Relaxed surfaces of HgTaSe2 (P-6m2)

Miller indices refer to the conventional cell with roughly a = 3.4 Å, c = 9.2 Å. A slab's termination, or an adsorbate's site, needn't be the most stable one. Unless it was free, the lattice is the bulk crystal's, which may come from another functional.

A (0001) slab (8 Hg, 16 Se and 8 Ta atoms), relaxed in r2SCAN+rVV10 with the first 12 atoms held:
32
Lattice="3.4375 0 0 0 11.8894 0 0 0 30.7209" pbc="T T F"
Ta 0 1.968 12.164
Ta 1.719 4.954 12.164
Ta 0 7.913 12.164
Ta 1.719 10.899 12.164
Se 1.719 2.969 13.829
Se 0 5.941 13.843
Se 1.719 8.914 13.829
Se 0 11.885 13.843
Hg 0 1.999 16.878
Hg 1.719 4.964 16.878
Hg 0 7.944 16.878
Hg 1.719 10.909 16.878
Hg 0 1.986 7.456
Hg 1.719 4.955 7.463
Hg 0 7.93 7.456
Hg 1.719 10.9 7.463
Se 1.719 2.968 10.498
Se 0 5.94 10.485
Se 1.719 8.913 10.498
Se 0 11.885 10.485
Se 0 0.001 19.921
Se 1.719 2.973 19.935
Se 0 5.945 19.921
Se 1.719 8.918 19.935
Ta 0 1.972 21.601
Ta 1.719 4.958 21.601
Ta 0 7.917 21.601
Ta 1.719 10.903 21.601
Se 0 0 23.278
Se 1.719 2.974 23.264
Se 0 5.945 23.278
Se 1.719 8.919 23.264

A (0001) slab (8 Hg, 16 Se and 8 Ta atoms), relaxed in r2SCAN+rVV10:
32
Lattice="3.4375 0 0 0 11.8894 0 0 0 33.7563" pbc="T T F"
Hg 1.719 5.038 7.476
Hg 0 7.86 7.464
Se 1.719 2.977 10.483
Se 0 5.944 10.484
Se 1.719 8.913 10.49
Se 0 11.886 10.464
Ta 0 1.969 12.143
Ta 1.719 10.902 12.143
Ta 1.719 4.953 12.158
Ta 0 7.919 12.16
Se 1.719 2.966 13.813
Se 0 5.942 13.836
Se 1.719 8.921 13.821
Se 0 11.887 13.822
Hg 0 1.99 16.872
Hg 1.719 4.956 16.881
Hg 0 7.935 16.884
Hg 1.719 10.9 16.875
Se 1.719 2.976 19.935
Se 0 5.942 19.934
Se 1.719 8.911 19.943
Se 0 11.887 19.92
Ta 0 1.974 21.597
Ta 1.719 4.957 21.613
Ta 0 7.913 21.613
Ta 1.719 10.898 21.599
Se 0 0 23.273
Se 1.719 2.969 23.267
Se 0 5.941 23.293
Se 1.719 8.921 23.273
Hg 0 1.915 26.292
Hg 1.719 10.983 26.281
